Relaxed crystal structures

Ba2PrNbO6 (P21/c), relaxed in r2SCAN:
{"group": "P2_1/c", "cell": {"a": 6.144, "b": 6.086, "c": 10.513, "beta": 125.21}, "sites": [["Ba", "4e", 0.2579, 0.0055, 0.7517], ["Pr", "2a", 0, 0, 0], ["Nb", "2d", 0.5, 0, 0.5], ["O", "4e", 0.2033, 0.0035, 0.2726], ["O", "4e", 0.3043, 0.7242, 0.0377], ["O", "4e", 0.3186, 0.2615, 0.0379]]}

BaSrO2 (P4/nmm), relaxed in r2SCAN:
{"group": "P4/nmm", "origin": 2, "cell": {"a": 3.795, "c": 21.499}, "sites": [["Ba", "2c", 0.25, 0.25, 0.066], ["Ba", "2c", 0.25, 0.25, 0.801], ["Sr", "2c", 0.25, 0.25, 0.3234], ["Sr", "2c", 0.25, 0.25, 0.5588], ["O", "2c", 0.25, 0.25, 0.2032], ["O", "2c", 0.25, 0.25, 0.4408], ["O", "2c", 0.25, 0.25, 0.6758], ["O", "2c", 0.25, 0.25, 0.9372]]}

GeNb2O6 (C2/c), relaxed in r2SCAN:
{"group": "C2/c", "cell": {"a": 16.8, "b": 4.886, "c": 5.553, "beta": 90.51}, "sites": [["Ge", "4e", 0, 0.1832, 0.25], ["Nb", "8f", 0.3317, 0.2568, 0.3215], ["O", "8f", 0.4315, 0.4197, 0.3992], ["O", "8f", 0.358, 0.0432, 0.0645], ["O", "8f", 0.2183, 0.0632, 0.3497]]}

GeNb2O6 (Cc), relaxed in r2SCAN:
{"group": "Cc", "cell": {"a": 16.864, "b": 4.876, "c": 5.575, "beta": 89.99}, "sites": [["Ge", "4a", 0, 0.1895, 0], ["Nb", "4a", 0.1626, 0.2457, 0.3805], ["Nb", "4a", 0.3254, 0.2567, 0.0233], ["O", "4a", 0.0599, 0.0769, 0.2946], ["O", "4a", 0.132, 0.4589, 0.6308], ["O", "4a", 0.2083, 0.0611, 0.0458], ["O", "4a", 0.2712, 0.4373, 0.3422], ["O", "4a", 0.3482, 0.0414, 0.76], ["O", "4a", 0.4213, 0.4252, 0.0755]]}

NbAsO4 (Pna21), relaxed in r2SCAN:
{"group": "Pna2_1", "cell": {"a": 5.476, "b": 4.929, "c": 11.915}, "sites": [["As", "4a", -0.0765, 0.0902, 0], ["Nb", "4a", 0.3978, 0.0185, 0.2519], ["O", "4a", 0.3472, 0.1652, 0.1032], ["O", "4a", 0.1431, 0.7229, 0.2192], ["O", "4a", 0.0889, 0.2071, 0.3158], ["O", "4a", 0.3615, 0.824, 0.4226]]}
